Relaxed point defects in InSc3O10Ba6S4Cu4 (Amm2)

Each is one defect in a periodic cell, named by the atoms that it adds and removes. Nearby atoms may have rearranged, and its site needn't be the most stable one. Unless it was free, the lattice is the bulk crystal's, which may come from another functional.

Sc in place of one O atom (Ba24Cu16In4O39S16Sc13, charge -4, atomic moments summing to 0.6 μB), loosely relaxed in r2SCAN:
112
Lattice="0 -11.7375 0 -11.7375 0 0 -5.8687 2.9344 -13.6536" pbc="T T T"
Ba -8.787 -8.709 -13.652
O -17.56 -8.624 -13.634
Ba -17.57 0.101 -13.643
Sc -8.953 -5.718 -11.912
Sc -14.65 -0.273 -11.86
O -13.173 1.085 -11.945
Sc -14.808 -5.492 -11.826
In -5.603 -3.078 -11.835
Sc -8.645 0.033 -11.78
O -10.376 -7.101 -11.713
O -13.25 -4.386 -11.669
In -11.713 -2.894 -11.712
O -10.106 1.449 -11.685
In -11.749 -8.832 -11.566
O -7.563 -4.248 -11.639
O -16.007 1.284 -11.643
O -7.596 -7.192 -11.524
O -10.167 -1.39 -11.467
In -5.718 -8.597 -11.449
O -7.209 -1.374 -11.411
O -7.274 1.562 -11.381
O -10.347 -4.36 -11.195
O -13.191 -1.565 -11.141
O -16.048 -1.476 -11.045
O -14.018 -7.036 -10.829
O -15.772 -5.108 -10.077
Ba -14.339 -9.511 -9.895
Ba -9.015 -8.719 -9.824
Ba -6.459 -5.672 -9.763
Ba -11.63 0.03 -9.821
Ba -11.776 -5.949 -9.683
Ba -8.738 -2.823 -9.739
Ba -5.837 0.071 -9.629
Ba -14.681 -2.921 -9.351
Sc -15.202 -6.727 -9.271
S -11.612 -2.856 -8.152
S -8.963 -0.009 -8.161
S -6.753 -8.931 -7.955
S -5.988 -2.808 -7.969
S -8.959 -5.819 -7.904
S -14.551 -0.159 -7.895
S -11.855 -8.724 -7.68
Cu -4.746 -8.302 -7.717
S -14.199 -5.635 -7.372
Cu -14.155 -7.948 -7.047
Cu -4.682 -5.988 -6.959
Cu -7.046 -6.937 -6.95
Cu -12.829 1.143 -6.877
Cu -10.206 -10.245 -6.794
Cu -3.535 -10.1 -6.798
Cu -7.228 -4.356 -6.788
Cu -10.242 -4.241 -6.76
Cu -10.199 -1.48 -6.815
Cu -7.44 -1.378 -6.805
Cu -10.267 -7.347 -6.705
Cu -12.952 -1.499 -6.74
Cu -4.464 -1.454 -6.702
Cu -7.628 1.191 -6.689
Cu -12.805 -4.09 -6.609
S -5.945 -0.008 -5.48
S -8.787 -2.869 -5.443
S -2.828 -2.744 -5.412
S -11.631 -0.053 -5.362
S -8.93 -8.875 -5.306
S -11.57 -5.709 -5.298
S -6.003 -5.751 -5.223
S -2.951 -8.86 -4.972
Ba -5.942 -8.799 -4.185
Ba -2.895 -5.783 -4.174
Ba -11.772 -8.758 -4.109
Ba -8.796 -5.885 -4.099
Ba -5.824 -2.864 -4.068
Ba -8.812 -0.024 -3.956
Ba -2.919 0.005 -3.965
Ba -11.678 -2.833 -3.948
O -10.205 -4.391 -2.451
O -1.473 -4.332 -2.459
O -10.324 -10.251 -2.37
O -4.446 -7.291 -2.433
O -7.31 -4.387 -2.4
O -4.361 -4.346 -2.372
O -7.357 -10.258 -2.347
O -4.459 -10.226 -2.31
O -10.286 -7.322 -2.265
O -7.361 -7.34 -2.262
O -1.473 -7.27 -2.332
O -1.479 -10.231 -2.213
Sc -2.995 -8.737 -2.22
Sc -11.738 -5.771 -2.19
O -7.323 -1.475 -2.224
O -4.393 -1.427 -2.233
O -1.432 -1.407 -2.222
Sc -8.854 -8.846 -2.106
Sc -5.817 -5.822 -2.139
Sc -8.774 -2.972 -2.091
Sc -2.882 -2.888 -2.092
O -10.231 -1.437 -2.128
Sc -5.876 0.042 -2.015
Sc -11.736 0.057 -1.938
Ba -8.755 -5.914 -0.404
Ba -0.161 -8.737 -0.304
O -11.801 -5.552 -0.253
Ba -5.884 -8.781 -0.249
O -3.063 -8.615 -0.216
O -5.817 -5.779 -0.151
Ba -2.819 -5.776 -0.163
O -8.882 -3.313 -0.159
O -5.968 -11.591 -0.066
O -8.934 -8.98 -0.096
O -2.796 -2.971 -0.109
Ba -5.746 -2.877 -0.135
Ba -8.781 -0.109 -0.066

Sc in place of one S atom (Ba24Cu16In4O40S15Sc13, charge +1), loosely relaxed in r2SCAN:
112
Lattice="0 -11.7375 0 -11.7375 0 0 -5.8687 2.9344 -13.6536" pbc="T T T"
Ba -14.749 -8.793 -13.579
Ba -8.736 -8.771 -13.621
Ba -5.883 -5.926 -13.597
Ba -14.675 -2.921 -13.646
Ba -5.873 0.089 -13.595
O -17.581 2.926 -13.617
In -11.765 -8.802 -11.652
Sc -14.643 -5.842 -11.692
Sc -8.83 -5.812 -11.687
Sc -14.658 0.004 -11.696
Sc -8.827 0.003 -11.728
O -7.418 -7.232 -11.55
In -11.743 -2.927 -11.604
In -5.861 -2.891 -11.645
O -16.086 -7.239 -11.463
O -7.43 1.435 -11.468
O -13.235 -7.309 -11.362
O -10.286 -7.294 -11.439
O -16.09 -4.376 -11.393
O -7.356 -4.364 -11.432
O -16.102 -1.431 -11.359
O -13.232 -1.446 -11.367
O -10.267 -1.423 -11.362
O -7.357 -1.408 -11.385
O -16.095 1.431 -11.435
O -10.283 1.439 -11.384
In -5.915 -8.751 -11.29
O -13.228 -4.405 -11.307
O -10.267 -4.39 -11.347
O -13.232 1.441 -11.35
Ba -8.901 -8.809 -9.765
Ba -5.825 -5.758 -9.755
Ba -14.704 -8.821 -9.686
Ba -8.806 -2.858 -9.681
Ba -5.847 0.036 -9.698
Ba -11.771 -5.864 -9.645
Ba -14.657 -2.898 -9.627
Ba -11.769 -0.015 -9.648
S -8.799 -5.73 -8.581
S -11.797 -8.859 -8.162
S -11.727 -2.929 -8.059
S -5.849 -2.886 -8.107
S -14.683 -5.903 -8.035
S -14.7 0.023 -8.045
S -8.772 0.048 -8.046
Sc -6.391 -8.297 -7.543
Cu -4.373 -4.313 -6.873
Cu -10.39 1.43 -6.87
Cu -4.595 -10.084 -6.793
Cu -3.967 -7.627 -6.848
Cu -13.15 -7.386 -6.782
Cu -10.05 -4.672 -6.836
Cu -13.167 -4.397 -6.83
Cu -7.297 -4.302 -6.844
Cu -7.413 -1.575 -6.846
Cu -10.266 -1.502 -6.828
Cu -4.308 -1.496 -6.791
Cu -13.21 -1.44 -6.822
Cu -7.051 0.974 -6.842
Cu -13.193 1.344 -6.782
Cu -10.572 -7.593 -6.692
Cu -8.265 -6.676 -6.744
S -5.951 -6.098 -5.958
S -8.627 -8.761 -5.879
S -11.667 -5.879 -5.606
S -8.808 -3.007 -5.597
S -2.903 -2.985 -5.539
S -11.677 -0.017 -5.531
S -2.769 -8.915 -5.42
S -5.742 -0.137 -5.42
Ba -5.827 -8.839 -3.97
Ba -2.907 -5.888 -4.02
Ba -5.85 -2.988 -4.005
Ba -11.713 -2.936 -3.998
Ba -8.793 -0.022 -3.98
Ba -2.88 -0.036 -3.955
Ba -11.698 -8.851 -3.91
Ba -8.788 -5.863 -3.882
O -7.321 -10.273 -2.358
O -4.386 -7.343 -2.364
O -1.46 -4.423 -2.355
O -7.32 -1.504 -2.364
O -10.224 -10.28 -2.252
O -4.378 -10.285 -2.278
O -7.301 -7.358 -2.339
O -10.23 -7.349 -2.298
O -1.445 -7.339 -2.322
O -10.247 -4.4 -2.316
O -7.311 -4.421 -2.286
O -4.389 -4.441 -2.343
O -10.244 -1.472 -2.28
O -4.395 -1.51 -2.313
O -1.439 -10.277 -2.213
O -1.439 -1.489 -2.243
Sc -8.762 -8.814 -1.966
Sc -2.916 -8.802 -2.014
Sc -11.724 -5.865 -2.007
Sc -5.845 -5.894 -1.976
Sc -2.92 -2.956 -2.023
Sc -8.789 -2.93 -1.999
Sc -5.859 -0.029 -2.03
Sc -11.71 -0.014 -1.914
O -11.714 -5.831 -0.069
O -5.917 -0.034 -0.08
O -8.71 -8.754 -0.012
Ba -5.833 -8.834 -0.017
O -2.993 -8.707 -0.041
O -5.856 -5.902 -0.04
Ba -2.908 -5.869 -0.04
O -2.972 -2.988 -0.049
O -8.762 -2.946 -0.026
Ba -5.859 -2.928 -0.047

Sc in place of one S atom (Ba24Cu16In4O40S15Sc13, charge +3, atomic moments summing to 1 μB), loosely relaxed in r2SCAN:
112
Lattice="0 -11.7375 0 -11.7375 0 0 -5.8687 2.9344 -13.6536" pbc="T T T"
Ba -5.877 0.002 -13.643
In -11.74 -8.775 -11.656
Sc -14.708 -5.849 -11.731
Sc -8.764 -5.845 -11.73
Sc -14.677 -0.004 -11.692
Sc -8.81 -0.001 -11.698
In -5.868 -8.776 -11.604
In -5.873 -2.954 -11.615
In -11.742 -2.866 -11.644
O -13.255 -4.378 -11.461
O -10.223 -4.374 -11.474
O -13.242 -7.285 -11.385
O -10.231 -7.284 -11.402
O -16.122 -1.451 -11.397
O -7.368 -1.45 -11.404
O -16.119 1.455 -11.402
O -13.234 1.476 -11.386
O -10.248 1.481 -11.384
O -7.363 1.456 -11.413
O -16.114 -7.289 -11.284
O -7.352 -7.283 -11.284
O -16.127 -4.444 -11.265
O -7.355 -4.436 -11.263
O -13.231 -1.405 -11.318
O -10.262 -1.395 -11.314
Ba -11.733 -5.772 -9.926
Ba -14.676 -8.821 -9.723
Ba -8.792 -8.815 -9.732
Ba -14.69 -2.9 -9.672
Ba -8.804 -2.894 -9.674
Ba -5.878 -0.009 -9.693
Ba -11.746 0.087 -9.651
Ba -5.876 -5.859 -9.572
S -5.836 -8.872 -8.2
S -5.908 -2.883 -8.153
S -11.759 -2.722 -8.228
S -14.741 0.012 -8.175
S -8.756 0.051 -8.143
S -11.631 -8.647 -7.804
S -9.25 -5.731 -7.695
S -14.122 -5.879 -7.641
Cu -13.648 -7.987 -6.879
Cu -9.566 -7.783 -6.867
Sc -11.687 -6.2 -6.831
Cu -13.084 -3.899 -6.814
Cu -10.422 -3.826 -6.791
Cu -13.306 -1.355 -6.837
Cu -7.334 -1.399 -6.806
Cu -4.438 -1.39 -6.795
Cu -10.173 -1.281 -6.811
Cu -4.503 1.338 -6.817
Cu -10.181 1.37 -6.813
Cu -7.259 1.355 -6.801
Cu -4.529 -7.682 -6.656
Cu -7.278 -4.194 -6.721
Cu -4.613 -4.091 -6.673
Cu -13.442 1.203 -6.684
Cu -7.073 -7.722 -6.638
S -5.855 -5.901 -5.744
S -11.747 0.012 -5.578
S -8.782 -2.856 -5.517
S -2.979 -2.877 -5.544
S -5.875 -0.038 -5.485
S -3.091 -9.005 -5.364
S -8.625 -8.997 -5.339
Ba -11.729 -8.862 -4.004
Ba -8.78 -5.869 -4.03
Ba -2.951 -5.877 -4.05
Ba -5.855 -8.84 -3.866
Ba -11.742 -2.883 -3.921
Ba -5.884 -2.907 -3.942
Ba -2.952 -0.059 -3.915
Ba -8.802 -0.045 -3.933
O -10.269 -7.345 -2.373
O -1.454 -7.348 -2.385
O -4.391 -4.414 -2.363
O -10.274 -10.273 -2.295
O -1.458 -10.278 -2.304
O -7.336 -7.329 -2.265
O -4.385 -7.332 -2.262
O -10.272 -4.421 -2.331
O -7.346 -4.411 -2.34
O -1.468 -4.427 -2.332
O -7.346 -10.279 -2.242
O -4.383 -10.281 -2.232
O -10.273 -1.477 -2.228
O -7.344 -1.483 -2.241
O -4.408 -1.495 -2.237
O -1.475 -1.479 -2.222
Sc -8.816 -8.799 -2.029
Sc -2.903 -8.802 -2.028
Sc -11.734 -5.892 -2.014
Sc -5.861 -5.853 -2.014
Sc -8.81 -2.958 -1.999
Sc -2.935 -2.967 -1.998
Sc -11.738 0.002 -1.977
Sc -5.871 -0.008 -1.993
O -5.875 -11.717 -0.056
Ba -11.731 -8.819 -0.054
Ba -5.866 -8.786 -0.098
O -11.739 -5.937 -0.055
Ba -8.797 -5.862 -0.05
O -5.866 -5.78 -0.068
Ba -8.803 -0.01 -0.067
Ba -2.937 -0.012 -0.059
O -11.738 -11.675 -0.029
O -8.874 -8.788 -0.041
O -2.844 -8.786 -0.041
Ba -2.939 -5.864 -0.05
O -8.795 -2.98 -0.019
O -2.962 -2.988 -0.022
Ba -5.876 -2.902 -0.024

Sc in place of one S atom (Ba24Cu16In4O40S15Sc13, charge +5), relaxed in r2SCAN:
112
Lattice="0 -11.7375 0 -11.7375 0 0 -5.8687 2.9344 -13.6536" pbc="T T T"
Ba -8.8 -2.926 -13.623
O -8.807 0.055 -13.627
In -11.685 -8.798 -11.69
In -5.918 -8.795 -11.692
Sc -8.797 -5.895 -11.695
Sc -14.667 -5.816 -11.737
Sc -14.673 -0.053 -11.733
Sc -8.804 0.019 -11.65
In -11.749 -2.946 -11.62
In -5.853 -2.943 -11.615
O -16.147 -7.278 -11.487
O -13.189 -7.279 -11.482
O -16.155 1.417 -11.5
O -13.189 1.414 -11.5
O -10.252 -4.45 -11.403
O -7.346 -4.449 -11.398
O -10.261 -1.436 -11.402
O -7.345 -1.434 -11.4
O -10.226 -7.332 -11.267
O -7.369 -7.329 -11.255
O -16.092 -4.416 -11.275
O -13.244 -4.419 -11.269
O -16.1 -1.456 -11.288
O -13.246 -1.462 -11.298
O -10.238 1.465 -11.262
O -7.368 1.466 -11.27
Ba -14.671 -8.802 -10.125
Ba -11.715 -5.864 -9.708
Ba -5.878 -5.86 -9.703
Ba -8.803 -2.944 -9.716
Ba -11.726 -0.014 -9.717
Ba -5.884 -0.007 -9.713
Ba -8.801 -8.8 -9.551
Ba -14.672 -2.941 -9.565
S -8.795 -5.79 -8.162
S -11.665 -2.945 -8.175
S -5.941 -2.931 -8.17
S -8.811 -0.08 -8.181
S -12.149 -8.833 -7.8
S -5.434 -8.792 -7.792
S -14.642 -6.307 -7.814
S -14.684 0.407 -7.805
Sc -14.66 -8.815 -7.212
Cu -12.707 -6.889 -6.809
Cu -4.83 -6.845 -6.797
Cu -10.176 -4.288 -6.814
Cu -7.442 -4.288 -6.805
Cu -10.181 -1.565 -6.806
Cu -7.443 -1.565 -6.816
Cu -12.737 0.958 -6.814
Cu -4.896 0.999 -6.813
Cu -10.083 -6.987 -6.659
Cu -7.492 -7.005 -6.678
Cu -12.898 -4.239 -6.672
Cu -4.736 -4.222 -6.656
Cu -12.89 -1.655 -6.692
Cu -4.724 -1.636 -6.669
Cu -7.536 1.128 -6.666
Cu -10.105 1.156 -6.689
S -8.798 -8.801 -5.789
S -2.938 -2.942 -5.79
S -8.806 -2.93 -5.452
S -11.601 -5.719 -5.372
S -6.006 -5.722 -5.373
S -11.583 -0.161 -5.37
S -6.023 -0.151 -5.374
Ba -11.648 -8.801 -4.004
Ba -5.948 -8.801 -4.006
Ba -2.93 -5.781 -3.962
Ba -2.936 -0.099 -4.017
Ba -8.8 -5.836 -3.886
Ba -11.715 -2.942 -3.866
Ba -5.896 -2.939 -3.864
Ba -8.803 -0.033 -3.887
O -4.381 -10.257 -2.464
O -1.486 -10.256 -2.478
O -4.384 -7.358 -2.412
O -1.475 -7.359 -2.41
O -10.269 -10.256 -2.279
O -7.333 -10.257 -2.284
O -10.273 -7.351 -2.314
O -7.325 -7.351 -2.321
O -4.384 -4.406 -2.257
O -4.379 -1.469 -2.301
O -1.492 -1.468 -2.3
O -10.276 -4.412 -2.23
O -7.329 -4.412 -2.225
O -1.483 -4.406 -2.25
O -10.272 -1.461 -2.199
O -7.338 -1.461 -2.199
Sc -8.797 -8.785 -1.997
Sc -2.93 -8.813 -2.014
Sc -11.752 -5.892 -1.996
Sc -5.847 -5.892 -2
Sc -8.805 -2.953 -1.976
Sc -11.775 0.02 -2.035
Sc -5.833 0.018 -2.033
Sc -2.936 -2.935 -1.941
O -5.756 -11.681 -0.093
O -0.117 -11.673 -0.095
Ba -8.802 -0.006 -0.15
O -2.925 -8.87 -0.035
Ba -11.728 -8.793 -0.041
Ba -5.866 -8.797 -0.043
O -8.794 -8.718 -0.035
O -11.73 -5.922 -0.046
Ba -8.8 -5.861 -0.045
O -5.871 -5.927 -0.05
O -8.806 -3.017 -0.018
Ba -5.872 -2.951 -0.033
Ba -11.737 -2.948 -0.033
Ba -2.934 -0.018 -0.044

Sc in place of one S atom (Ba24Cu16In4O40S15Sc13, charge -1), relaxed in r2SCAN:
112
Lattice="0 -11.7375 0 -11.7375 0 0 -5.8687 2.9344 -13.6536" pbc="T T T"
O -5.867 -8.809 -13.615
Ba -5.869 -5.951 -13.627
Ba -5.87 0.082 -13.612
Ba -14.742 2.921 -13.598
Ba -8.739 2.921 -13.613
Sc -14.63 -5.842 -11.722
Sc -8.852 -5.84 -11.73
In -5.87 -2.94 -11.681
Sc -14.644 -0.031 -11.709
Sc -8.837 -0.036 -11.713
In -11.752 -8.795 -11.639
In -11.74 -2.949 -11.635
O -7.435 -7.252 -11.536
O -16.056 -7.249 -11.523
O -16.058 1.384 -11.502
O -7.43 1.382 -11.503
O -16.091 -4.397 -11.416
O -7.388 -4.399 -11.428
O -16.1 -1.477 -11.413
O -13.21 -1.458 -11.353
O -7.379 -1.479 -11.414
O -13.221 1.438 -11.365
O -10.271 1.436 -11.378
In -5.877 -8.799 -11.262
O -13.227 -7.311 -11.328
O -10.268 -7.306 -11.35
O -13.215 -4.419 -11.306
O -10.266 -4.419 -11.31
O -10.271 -1.458 -11.349
Ba -5.873 -5.803 -9.802
Ba -5.866 -0.065 -9.773
Ba -14.648 -8.805 -9.666
Ba -8.877 -8.803 -9.715
Ba -11.742 -5.862 -9.606
Ba -14.661 -2.936 -9.638
Ba -8.812 -2.942 -9.643
Ba -11.744 -0.012 -9.624
S -11.741 -8.812 -8.142
Sc -5.965 -8.795 -8.058
S -11.728 -2.924 -8.086
S -5.863 -2.928 -8.115
S -14.662 -0.06 -8.059
S -8.81 -0.056 -8.067
S -14.642 -5.805 -8.016
S -8.819 -5.808 -8.037
Cu -4.694 -6.845 -6.966
Cu -7.095 -6.821 -6.898
Cu -7.093 0.974 -6.878
Cu -4.666 1.036 -6.932
Cu -13.22 -10.26 -6.792
Cu -10.272 -10.241 -6.814
Cu -13.206 -7.408 -6.806
Cu -10.275 -7.407 -6.798
Cu -10.321 -4.354 -6.801
Cu -13.143 -4.346 -6.788
Cu -7.297 -4.256 -6.751
Cu -4.41 -4.261 -6.778
Cu -7.316 -1.59 -6.755
Cu -13.174 -1.482 -6.82
Cu -10.286 -1.496 -6.798
Cu -4.423 -1.566 -6.738
S -8.685 -8.829 -5.739
S -2.959 -8.839 -5.633
S -11.724 -5.91 -5.565
S -11.722 0.017 -5.571
S -8.838 -2.93 -5.492
S -2.885 -2.922 -5.494
S -5.858 -5.606 -5.26
S -5.859 -0.252 -5.256
Ba -5.849 -8.809 -4.129
Ba -11.733 -8.831 -4.007
Ba -8.815 -5.877 -4.035
Ba -2.91 -5.885 -4.045
Ba -11.73 -2.919 -3.972
Ba -8.828 0 -3.981
Ba -2.899 0.007 -3.983
Ba -5.865 -2.935 -3.885
O -7.323 -10.25 -2.363
O -7.326 -7.35 -2.366
O -4.399 -7.345 -2.361
O -10.263 -10.268 -2.255
O -4.404 -10.253 -2.349
O -10.251 -7.349 -2.347
O -1.469 -7.347 -2.343
O -10.261 -4.415 -2.326
O -1.466 -4.415 -2.327
O -1.46 -10.268 -2.246
O -7.353 -4.416 -2.233
O -4.377 -4.415 -2.239
O -10.276 -1.468 -2.245
O -7.353 -1.47 -2.233
O -4.38 -1.469 -2.228
O -1.454 -1.468 -2.248
Sc -5.864 -5.884 -2.055
Sc -8.78 -8.804 -2.027
Sc -2.942 -8.802 -2.041
Sc -11.73 -5.881 -2.041
Sc -8.81 -2.941 -2.005
Sc -2.92 -2.942 -2.009
Sc -5.866 0.01 -2.032
Sc -11.733 0 -1.918
O -5.879 -11.685 -0.068
Ba -5.864 -8.812 -0.129
O -8.708 -8.746 -0.051
O -3.025 -8.742 -0.06
O -11.732 -5.893 -0.097
Ba -8.803 -5.864 -0.084
O -5.868 -5.931 -0.076
Ba -2.928 -5.865 -0.094
Ba -5.866 -2.929 -0.051
O -8.771 -2.99 -0.031
O -2.964 -2.995 -0.035

Sc in place of one S atom (Ba24Cu16In4O40S15Sc13, charge -3), loosely relaxed in r2SCAN:
112
Lattice="0 -11.7375 0 -11.7375 0 0 -5.8687 2.9344 -13.6536" pbc="T T T"
Ba -5.868 -5.967 -13.613
Ba -5.866 0.096 -13.577
O -5.869 2.919 -13.625
Ba -14.753 -8.819 -13.541
Ba -8.721 -8.816 -13.543
Sc -8.858 -5.851 -11.727
Sc -14.619 -5.85 -11.726
In -5.869 -2.942 -11.668
Sc -14.635 -0.027 -11.697
Sc -8.838 -0.027 -11.698
In -11.741 -8.791 -11.597
O -16.055 -7.24 -11.575
O -7.426 -7.244 -11.568
In -11.737 -2.955 -11.649
O -16.051 1.379 -11.523
O -7.422 1.377 -11.529
O -16.082 -4.396 -11.438
O -7.394 -4.399 -11.444
O -16.092 -1.48 -11.424
O -13.203 -1.464 -11.374
O -10.274 -1.462 -11.37
O -7.384 -1.482 -11.418
O -13.215 1.436 -11.367
O -10.259 1.439 -11.366
O -13.234 -7.318 -11.309
O -10.249 -7.317 -11.319
O -13.21 -4.419 -11.319
O -10.266 -4.419 -11.323
In -5.869 -8.798 -11.218
Ba -5.873 -5.823 -9.795
Ba -5.865 -0.049 -9.759
Ba -11.739 -5.874 -9.601
Ba -14.663 -2.943 -9.638
Ba -8.813 -2.945 -9.639
Ba -11.739 0 -9.623
Ba -14.662 -8.803 -9.533
Ba -8.809 -8.794 -9.533
S -11.736 -8.818 -8.104
S -11.742 -2.917 -8.148
S -5.875 -2.927 -8.129
S -14.575 -0.137 -8.062
Sc -5.869 -8.794 -8.025
S -14.561 -5.731 -7.988
S -8.917 -5.723 -8.008
S -8.896 -0.13 -8.047
Cu -7.111 -6.77 -7.042
Cu -4.645 -6.745 -7.039
Cu -7.109 0.926 -7.012
Cu -4.614 0.937 -7.006
Cu -13.157 -7.34 -6.773
Cu -10.314 -7.323 -6.77
Cu -13.111 -4.279 -6.809
Cu -10.364 -4.284 -6.802
Cu -13.137 -1.53 -6.791
Cu -10.353 -1.541 -6.817
Cu -13.19 1.391 -6.77
Cu -10.305 1.404 -6.78
Cu -7.292 -4.252 -6.739
Cu -4.452 -4.23 -6.748
Cu -7.306 -1.595 -6.732
Cu -4.446 -1.581 -6.734
S -8.875 -8.834 -5.616
S -2.854 -8.84 -5.599
S -11.739 -5.842 -5.506
S -8.843 -2.921 -5.467
S -2.899 -2.916 -5.467
S -11.734 -0.037 -5.503
S -5.871 -5.618 -5.252
S -5.868 -0.243 -5.258
Ba -5.872 -8.815 -4.219
Ba -8.819 -5.887 -4.054
Ba -2.912 -5.881 -4.058
Ba -11.73 -8.828 -4.008
Ba -8.822 0.007 -3.986
Ba -2.911 0.005 -3.981
Ba -11.736 -2.926 -3.946
Ba -5.866 -2.929 -3.878
O -7.315 -10.248 -2.37
O -4.416 -10.246 -2.367
O -7.324 -7.353 -2.387
O -4.405 -7.352 -2.386
O -10.252 -7.343 -2.315
O -1.475 -7.341 -2.32
O -10.257 -4.416 -2.307
O -1.473 -4.416 -2.304
O -10.263 -10.271 -2.234
O -1.465 -10.269 -2.235
O -7.355 -4.416 -2.232
O -4.378 -4.415 -2.237
O -10.273 -1.475 -2.237
O -7.349 -1.47 -2.219
O -4.385 -1.469 -2.213
O -1.459 -1.475 -2.24
Sc -5.866 -5.887 -2.081
Sc -8.78 -8.807 -2.044
Sc -2.946 -8.805 -2.048
Sc -11.733 -5.882 -2.032
Sc -8.808 -2.939 -1.995
Sc -2.924 -2.939 -1.997
Sc -5.866 0.014 -2.02
Sc -11.734 -0.003 -1.918
Ba -5.862 -8.806 -0.169
O -8.678 -8.745 -0.061
O -3.047 -8.745 -0.063
O -11.734 -5.884 -0.087
Ba -8.807 -5.866 -0.078
O -5.866 -5.943 -0.096
Ba -2.924 -5.869 -0.083
O -5.874 -11.673 -0.047
O -8.756 -2.994 -0.024
O -2.976 -2.998 -0.025
Ba -5.865 -2.926 -0.039

Sc in place of one S atom (Ba24Cu16In4O40S15Sc13, charge +2, atomic moments summing to 0.6 μB), relaxed in r2SCAN:
112
Lattice="0 -11.7375 0 -11.7375 0 0 -5.8687 2.9344 -13.6536" pbc="T T T"
Ba -17.5 -5.881 -13.64
O -14.526 -5.895 -13.644
Ba -11.641 -5.906 -13.617
Ba -8.728 -2.96 -13.645
Ba -14.593 -2.942 -13.627
In -5.777 -8.837 -11.65
Sc -8.716 -5.908 -11.68
Sc -14.623 0.012 -11.692
Sc -8.728 -0.047 -11.714
In -11.668 -8.841 -11.596
Sc -14.565 -5.894 -11.648
In -11.653 -2.989 -11.635
In -5.803 -2.939 -11.597
O -13.171 -1.478 -11.519
O -10.175 1.385 -11.466
O -16.028 -7.341 -11.385
O -10.161 -7.346 -11.407
O -7.253 -7.346 -11.366
O -13.13 -4.457 -11.352
O -16.032 -4.43 -11.439
O -7.282 -4.45 -11.377
O -10.154 -1.514 -11.433
O -16.075 -1.425 -11.396
O -13.178 1.425 -11.401
O -7.262 1.391 -11.408
O -13.142 -7.337 -11.311
O -10.164 -4.484 -11.33
O -7.297 -1.471 -11.326
O -16.049 1.442 -11.253
Ba -8.722 -8.903 -9.782
Ba -5.742 -5.843 -9.739
Ba -14.609 -2.868 -9.713
Ba -11.69 -0.122 -9.748
Ba -14.596 -8.836 -9.569
Ba -11.651 -5.911 -9.612
Ba -8.729 -2.97 -9.637
Ba -5.815 -0.038 -9.598
S -11.53 -9.056 -8.557
S -14.71 -5.639 -8.37
S -8.539 -5.965 -8.16
S -8.848 -0.112 -8.156
S -11.68 -2.977 -8.149
S -5.815 -2.938 -8.121
S -14.543 -0.073 -8.132
Cu -5.44 -9.742 -7.038
Cu -10.459 1.351 -6.96
Sc -7.064 -7.536 -6.878
Cu -7.182 -4.438 -6.853
Cu -4.291 -4.274 -6.872
Cu -13.266 -4.184 -6.888
Cu -13.142 -1.482 -6.863
Cu -10.309 -1.501 -6.86
Cu -4.287 -1.458 -6.853
Cu -7.777 1.457 -6.925
Cu -4.394 -7.619 -6.841
Cu -7.369 -1.439 -6.796
Cu -13.149 1.265 -6.788
Cu -12.07 -8.122 -6.733
Cu -9.895 -7.031 -6.703
Cu -13.869 -6.673 -6.713
Cu -10.385 -4.238 -6.675
S -5.822 0.024 -5.762
S -2.568 -8.692 -5.705
S -11.681 -5.956 -5.716
S -5.745 -5.849 -5.573
S -8.718 -3.017 -5.619
S -8.796 -8.732 -5.531
S -2.884 -2.927 -5.502
S -11.641 -0.043 -5.515
Ba -11.683 -2.944 -3.981
Ba -5.808 -2.924 -4.013
Ba -8.728 -0.021 -4.006
Ba -2.886 0.011 -4.049
Ba -5.737 -8.858 -3.921
Ba -11.621 -8.838 -3.856
Ba -2.863 -5.854 -3.908
Ba -8.728 -5.829 -3.903
O -10.202 -1.484 -2.354
O -7.252 -10.282 -2.326
O -4.309 -10.289 -2.295
O -1.395 -10.29 -2.296
O -7.244 -7.36 -2.34
O -4.302 -7.36 -2.309
O -1.381 -7.352 -2.261
O -10.207 -4.403 -2.291
O -7.266 -4.404 -2.25
O -4.343 -4.407 -2.301
O -1.391 -4.411 -2.298
O -7.274 -1.476 -2.321
O -4.331 -1.471 -2.316
O -1.416 -1.47 -2.33
O -10.163 -10.289 -2.246
O -10.171 -7.34 -2.234
Sc -8.694 -8.815 -1.966
Sc -2.838 -8.822 -1.97
Sc -11.663 -5.877 -1.961
Sc -5.793 -5.891 -1.999
Sc -8.744 -2.928 -1.992
Sc -2.871 -2.941 -2.021
Sc -11.661 -0.03 -2.014
Sc -5.803 -0.024 -1.991
O -5.769 -5.958 -0.062
O -11.65 -0.058 -0.067
Ba -2.868 -0.036 -0.061
O -2.846 -8.828 -0.004
O -11.688 -5.86 -0.028
Ba -11.679 -2.961 -0.015
Ba -5.809 -2.967 -0.021
O -2.84 -2.97 -0.043
O -8.799 -2.875 -0.022
Ba -8.716 0.001 -0.002
O -5.819 -0.008 -0.047
